Relaxed structures from a DFT study of F on O's site next to a vacancy of In in In2O3 (Ia-3); on the In site with 6 O at a mean 2.19 Å

They can include metastable forms, forms that only their symmetry keeps from distorting, and reference structures, such as a clean host or a free molecule. Many lattices were held, and may come from another functional. Learned potentials proposed many of the starting structures, and made any amorphous part.

A supercell with the defect (1 F, 63 In and 95 O atoms, charge -1, net moment 1 μB), relaxed in HSE06:
159
Lattice="0 -10.157 -10.157 0 -10.157 10.157 -10.157 0 10.157" pbc="T T T"
In -2.176 -10.143 -7.619
O -0.963 -11.567 -6.468
O -1.412 -8.794 -6.073
In -2.545 -12.211 -5.076
O -1.622 -13.986 -4.227
O -3.702 -8.78 -4.121
O -1.477 -10.946 -3.809
O -4.181 -11.56 -3.731
O -0.976 -6.496 -3.736
In -2.885 -10.153 -2.544
In -2.195 -5.079 -2.546
In -2.192 -15.262 -2.445
In -5.093 -12.693 -2.189
In -0.01 -7.629 -2.205
O -3.806 -14.276 -1.435
O -6.431 -11.124 -1.416
O -1.337 -9.186 -1.393
O -0.971 -3.663 -1.351
O -1.06 -13.91 -1.295
O -4.106 -8.732 -1.346
O -3.661 -11.496 -0.968
O -1.428 -6.426 -0.975
O -1.411 -16.652 -0.943
In -0.005 -15.209 -0.021
In -2.514 -13.045 -0.034
In -7.623 -12.351 -0.001
In -5.079 -10.16 0.001
In -0.018 -10.115 0.042
In -2.551 -7.956 -0.001
In -5.075 -5.087 0.007
In 0 -5.09 -0.011
In -2.544 -2.891 0
In -0.001 -0.011 -0.005
O -1.43 -1.351 0.948
O -3.659 -16.579 0.965
O -1.408 -11.481 0.967
O -6.498 -8.811 0.975
O -3.652 -6.419 0.985
O -0.959 -18.902 1.332
O -4.1 -13.807 1.336
O -6.049 -11.581 1.333
O -8.813 -11.132 1.414
O -3.736 -9.183 1.424
O -0.985 -8.711 1.364
O -6.419 -6.049 1.43
O -1.35 -4.123 1.407
O -4.107 -3.661 1.371
O -1.326 -14.247 1.477
In -0.001 -12.695 2.198
In -5.075 -7.614 2.205
In -0.005 -2.548 2.182
In -2.881 -15.225 2.539
In -2.199 -10.152 2.548
In -7.274 -10.167 2.55
In -2.867 -5.07 2.56
In -5.087 -12.705 2.883
In -10.153 -7.618 2.885
In -5.062 -2.533 2.905
O -8.806 -9.168 3.645
O -3.757 -0.938 3.636
O -4.108 -16.647 3.726
O -1.341 -16.197 3.662
O -6.43 -14.264 3.66
O -9.206 -13.824 3.7
O -0.964 -11.572 3.733
O -3.724 -11.123 3.66
O -6.039 -8.729 3.738
O -4.092 -6.482 3.746
O -1.322 -6.036 3.684
O -6.394 -4.105 3.657
O -3.658 -13.887 4.108
O -6.469 -11.516 4.084
O -1.416 -8.806 4.115
O -8.726 -6.407 4.11
O -3.601 -3.712 4.158
In -2.541 -17.435 5.069
In -10.082 -15.265 5.097
In -5.09 -15.225 5.076
In -0.001 -15.237 5.075
In -7.672 -13.023 5.133
In -2.542 -12.351 5.074
In -10.128 -10.198 5.111
In -5.083 -10.162 5.077
In -0.002 -10.159 5.083
In -7.614 -7.958 5.075
In -2.52 -7.262 5.1
In -5.055 -5.064 5.1
In -7.613 -2.886 5.083
O -6.469 -16.605 6.037
O -1.419 -13.888 6.042
O -8.563 -11.341 5.965
O -3.64 -8.811 6.045
O -6.487 -6.411 6.04
O -8.699 -14.425 6.353
O -6.013 -13.812 6.437
O -4.107 -11.571 6.428
O -9.17 -8.681 6.42
O -0.966 -6.486 6.444
O -6.06 -3.659 6.421
O -6.445 -19.346 6.503
O -3.727 -16.188 6.494
O -1.345 -11.134 6.493
O -6.384 -9.159 6.505
O -3.716 -6.045 6.521
O -8.818 -4.116 6.503
In -5.078 -17.763 7.267
In -0.001 -12.701 7.268
In -5.067 -7.61 7.271
In -7.286 -15.242 7.602
In -7.95 -10.164 7.555
In -2.887 -10.162 7.612
In -7.277 -5.089 7.614
In -10.154 -17.782 7.975
In -5.084 -12.704 7.963
O -1.346 -9.221 8.729
O -8.818 -6.078 8.727
O -6.048 -16.655 8.815
O -8.807 -16.223 8.753
O -3.728 -14.271 8.755
O -6.481 -11.145 8.753
O -4.114 -8.746 8.812
O -6.058 -6.511 8.813
O -9.191 -1.428 8.806
F -9.186 -11.593 8.891
O -8.734 -18.981 9.19
O -6.489 -13.902 9.202
O -3.687 -11.509 9.188
O -8.732 -8.876 9.173
O -6.533 -3.741 9.183
In -5.089 -10.153 10.149
In -7.624 -7.29 10.144
In -7.624 -17.428 10.164
In -7.564 -12.382 10.207
In -2.543 -7.987 10.166
In -5.092 -5.071 10.161
O -8.72 -13.882 11.137
O -6.503 -8.816 11.122
O -8.743 -3.744 11.106
O -9.191 -16.639 11.504
O -6.028 -11.573 11.514
O -8.801 -11.126 11.547
O -9.188 -6.513 11.481
O -3.737 -9.19 11.576
O -6.43 -6.052 11.569
In -5.076 -7.609 12.349
In -7.958 -15.234 12.702
In -7.271 -10.155 12.696
In -7.96 -5.067 12.691
In -10.15 -7.614 13.046
O -8.817 -9.21 13.81
O -9.169 -13.804 13.898
O -6.056 -8.734 13.88
O -8.711 -6.462 14.218
O -6.51 -11.5 14.261
In -5.101 -10.141 15.242
In -7.614 -7.966 15.236
O -8.736 -11.504 16.206
O -9.196 -8.734 16.576
In -7.97 -10.16 17.776
